Relaxed point defects in CdCa4O5 (I4/m)

Each is one defect in a periodic cell, named by the atoms that it adds and removes. Nearby atoms may have rearranged, and its site needn't be the most stable one. Unless it was free, the lattice is the bulk crystal's, which may come from another functional.

Y in place of one Ca atom (Ca63Cd16O80Y, charge +1), relaxed in r2SCAN+rVV10:
160
Lattice="7.5165 -7.5165 -9.5254 -7.5165 -7.5165 -9.5254 7.5165 7.5165 -9.5254" pbc="T T T"
O 5.244 -8.275 -23.813
Ca 4.516 -6.005 -23.809
O 6.763 -5.246 -23.82
Ca 9.029 -4.523 -23.808
O 2.999 -9.014 -21.428
Ca 5.275 -8.276 -21.433
Ca 2.247 -6.751 -21.435
O 4.514 -6.035 -21.431
Ca 6.755 -5.273 -21.432
O 9.002 -4.517 -21.441
Cd 3.76 -3.76 -21.432
O 6.03 -3.002 -21.433
Ca 8.28 -2.248 -21.433
Y 1.512 -12.044 -19.051
O 3.692 -11.305 -19.051
O 0.793 -9.889 -19.051
Ca 3.007 -9.008 -19.051
O 5.236 -8.282 -19.051
O 2.262 -6.771 -19.051
Ca 4.522 -6 -19.051
O 6.758 -5.247 -19.051
Ca 1.513 -4.52 -19.051
Ca 9.029 -4.521 -19.051
O 3.755 -3.755 -19.051
Ca 6.005 -2.998 -19.051
O 0.763 -2.267 -19.051
O 8.273 -2.273 -19.051
Ca 3.001 -1.522 -19.051
Ca 10.512 -1.515 -19.051
O 5.237 -0.757 -19.051
O 12.762 -0.749 -19.051
Cd 7.526 -0.006 -19.051
O 1.477 -12.044 -16.75
O -1.481 -10.519 -16.673
Ca 0.754 -9.747 -16.653
O 2.999 -9.014 -16.674
Ca 5.275 -8.276 -16.669
O 0.003 -7.524 -16.688
Ca 2.247 -6.751 -16.667
O 4.514 -6.035 -16.671
Ca -0.762 -5.272 -16.67
Ca 6.755 -5.273 -16.67
O 1.487 -4.516 -16.671
O 9.002 -4.517 -16.66
Cd 3.76 -3.761 -16.67
O -1.485 -3.003 -16.669
O 6.03 -3.002 -16.669
Ca 0.762 -2.251 -16.666
Ca 8.28 -2.248 -16.669
O 3.001 -1.481 -16.675
O 10.518 -1.488 -16.668
Ca 5.277 -0.766 -16.667
Ca 12.784 -0.769 -16.666
O 0.002 0.003 -16.683
O 7.518 -0.002 -16.672
Ca 9.763 0.761 -16.67
O 4.511 1.49 -16.673
O 12.035 1.484 -16.674
Ca -0.786 -12.795 -16.648
Ca 2.253 0.737 -16.645
Ca -1.516 -10.513 -14.285
O 0.759 -9.798 -14.297
Ca 2.997 -9.03 -14.285
O -2.269 -8.274 -14.289
O 5.244 -8.275 -14.288
Cd 0 -7.515 -14.285
O 2.27 -6.764 -14.29
Ca -2.991 -6.006 -14.293
Ca 4.516 -6.005 -14.293
O -0.755 -5.246 -14.29
O 6.764 -5.246 -14.282
Ca 1.515 -4.522 -14.289
Ca 9.029 -4.523 -14.294
O -3.763 -3.763 -14.278
O 3.76 -3.76 -14.289
Ca -1.509 -2.997 -14.292
Ca 6.001 -2.997 -14.291
O 0.757 -2.272 -14.289
O 8.276 -2.281 -14.279
Ca 2.998 -1.519 -14.285
Ca 10.514 -1.513 -14.292
O 5.247 -0.757 -14.288
Cd -0.002 -0.006 -14.284
Cd 7.517 0.002 -14.291
O 2.273 0.76 -14.294
O 9.786 0.752 -14.286
Ca 4.526 1.511 -14.284
O 6.761 2.271 -14.287
Ca 9.031 2.995 -14.288
O 11.276 3.756 -14.288
O -4.516 -8.997 -11.902
O 3.002 -9.005 -11.908
Ca -2.24 -8.283 -11.909
Ca 5.268 -8.286 -11.91
O 0.001 -7.519 -11.904
Ca -5.263 -6.78 -11.932
Ca 2.246 -6.756 -11.906
O -3.005 -6.026 -11.903
O 4.519 -6.033 -11.902
Ca -0.753 -5.275 -11.91
Ca 6.731 -5.279 -11.929
O 1.487 -4.516 -11.907
Cd -3.727 -3.75 -11.932
Cd 3.753 -3.757 -11.91
O -1.487 -3.004 -11.901
O 6.036 -3.003 -11.904
Ca 0.763 -2.246 -11.906
Ca 8.271 -2.23 -11.923
O 3.003 -1.486 -11.906
Ca 5.268 -0.76 -11.91
O 0 -0.002 -11.906
O 7.52 -0.007 -11.889
Ca 2.244 0.761 -11.907
O 4.516 1.486 -11.908
Ca 6.755 2.245 -11.906
O 9.003 3 -11.905
Cd 3.757 3.757 -11.905
O 6.031 4.514 -11.908
Ca 8.278 5.265 -11.91
O 8.993 -4.527 -11.826
O 2.282 -6.757 -9.526
O -5.253 -6.687 -9.526
Ca -2.958 -6.022 -9.526
Ca 4.515 -6.004 -9.525
O -0.757 -5.239 -9.526
O 6.829 -5.217 -9.526
Ca 1.517 -4.521 -9.526
O 3.767 -3.76 -9.526
Ca -1.507 -2.995 -9.526
Ca 5.983 -2.984 -9.526
O 0.752 -2.276 -9.526
Ca 2.991 -1.511 -9.526
O 5.259 -0.758 -9.525
Cd 0.002 0.001 -9.526
Cd 7.507 0.026 -9.526
O 2.276 0.756 -9.526
Ca 4.519 1.515 -9.526
O 6.759 2.281 -9.526
O 3.758 3.758 -9.526
Ca 5.999 4.515 -9.526
Cd 7.496 7.475 -9.525
O -1.487 -3.004 -7.15
Ca -0.753 -5.275 -7.141
O 1.487 -4.516 -7.144
Cd -3.727 -3.75 -7.119
Cd 3.753 -3.757 -7.141
Ca 0.763 -2.246 -7.145
O 3.003 -1.486 -7.145
Ca 5.268 -0.76 -7.141
O 0 -0.002 -7.145
Ca 2.244 0.761 -7.144
O 4.516 1.486 -7.144
Cd 3.757 3.757 -7.146
O -3.763 -3.763 -4.773
Ca -1.51 -2.997 -4.759
O 0.757 -2.272 -4.762
Ca 2.998 -1.519 -4.767
Cd -0.002 -0.007 -4.767
O 2.273 0.76 -4.757
O 0.002 0.003 -2.368
